Relaxed crystal structures

SmGa3(BO3)4 (R32), relaxed in r2SCAN:
{"group": "R32", "cell": {"a": 9.483, "c": 7.476}, "sites": [["Sm", "3a", 0, 0, 0], ["Ga", "9d", 0.5518, 0, 0], ["B", "3b", 0, 0, 0.5], ["B", "9e", 0.4453, 0, 0.5], ["O", "9e", 0.5909, 0, 0.5], ["O", "9e", 0.8544, 0, 0.5], ["O", "18f", 0.0278, 0.2145, 0.186]]}

Ga3PSe3 (Pmn21), relaxed in r2SCAN:
{"group": "Pmn2_1", "cell": {"a": 3.86, "b": 15.504, "c": 5.553}, "sites": [["Ga", "2a", 0, 0.0587, 0], ["Ga", "2a", 0, 0.5683, 0.0077], ["Ga", "2a", 0, 0.8108, 0.0114], ["P", "2a", 0, 0.9368, 0.2537], ["Se", "2a", 0, 0.1916, 0.2349], ["Se", "2a", 0, 0.4329, 0.2329], ["Se", "2a", 0, 0.6889, 0.2604]]}

NaSrGaF6 (P212121), relaxed in r2SCAN:
{"group": "P2_12_12_1", "cell": {"a": 5.368, "b": 9.19, "c": 10.271}, "sites": [["Na", "4a", 0.0433, 0.1488, 0.0888], ["Sr", "4a", 0.0036, 0.6846, 0.8206], ["Ga", "4a", 0.0456, 0.5027, 0.1249], ["F", "4a", 0.1319, 0.9876, 0.5324], ["F", "4a", 0.1353, 0.8429, 0.3081], ["F", "4a", 0.2015, 0.123, 0.3005], ["F", "4a", 0.2058, 0.6403, 0.5845], ["F", "4a", 0.2202, 0.6587, 0.0434], ["F", "4a", 0.2343, 0.5332, 0.2787]]}
